Li2SiS2Se (Imm2)

This crystal was built from Cu2SiS2Se (Imm2; itself a constructed crystal) by replacing Cu by Li.

Method
The geometry is from PBEsol (VASP, 520 eV cutoff) under symmetry constraints. Single-point runs followed with the hybrid HSE06 (VASP) and TASK (VASP). Values from the machine-learned potential PET-OMAD-S follow a separate relaxation.

Computing times, on virtual CPUs of a shared AMD EPYC server
Method | k-points | One run
PBEsol (VASP) | 7×7×7 | 2.3 min on 1 CPU
TASK (VASP) | 7×7×7 | 7.1 min on 1 CPU
r2SCAN (VASP) | 7×7×7 | 2.2 min on 4 CPUs
HSE06 (VASP) | 8×8×8 | 12 min on 16 CPUs
PET-OMAD-S | n/a | under 1 s on 1 CPU
One run is the wall time to compute the 6-atom cell from scratch, at fixed geometry with those k-points, plus any analysis of its bands, orbitals and charges, which differs between methods. HSE06 (VASP) takes its exact exchange from every second k-point along each axis.

The formation energy's elemental references include the S8 molecule. TASK is a meta-GGA for band gaps, whose exchange depends strongly on the kinetic energy density, with LDA correlation.

Properties
Property | Method and value
Band gap (eV) | PBEsol gives 1.90, HSE06 gives 3.04, TASK gives 3.15
Formation energy (eV/atom) | PBEsol gives −0.999, PET-OMAD-S gives −1.004
Volume per atom (Å³) | PBEsol gives 20.19, PET-OMAD-S gives 20.12
Bulk modulus (GPa) | PET-OMAD-S gives 37
Harmonic-mean electron mass (m_e) | PBEsol gives 0.371
Harmonic-mean hole mass (m_e) | PBEsol gives 1.25

In PBEsol the gap is direct; the valence edge is mainly S p.

Stability
At 0 K, PET-OMAD-S finds no imaginary vibration in a supercell of 48 atoms.

Structure
data_Li2SiS2Se
_symmetry_space_group_name_H-M 'Imm2'
_symmetry_Int_Tables_number 44
_cell_length_a 3.701
_cell_length_b 11.415
_cell_length_c 5.735
_cell_angle_alpha 90
_cell_angle_beta 90
_cell_angle_gamma 90
loop_
_atom_site_label
_atom_site_fract_x
_atom_site_fract_y
_atom_site_fract_z
Si1 0 0 0.0619
S1 0 0.1558 0.2499
Li1 0 0.326 0.0043
Se1 0 0.5 0.3011

Li has 3 S at 2.37 to 2.40 and 1 Se at 2.62 Å; Si has 2 S at 2.08 and 2 Se at 2.38 Å.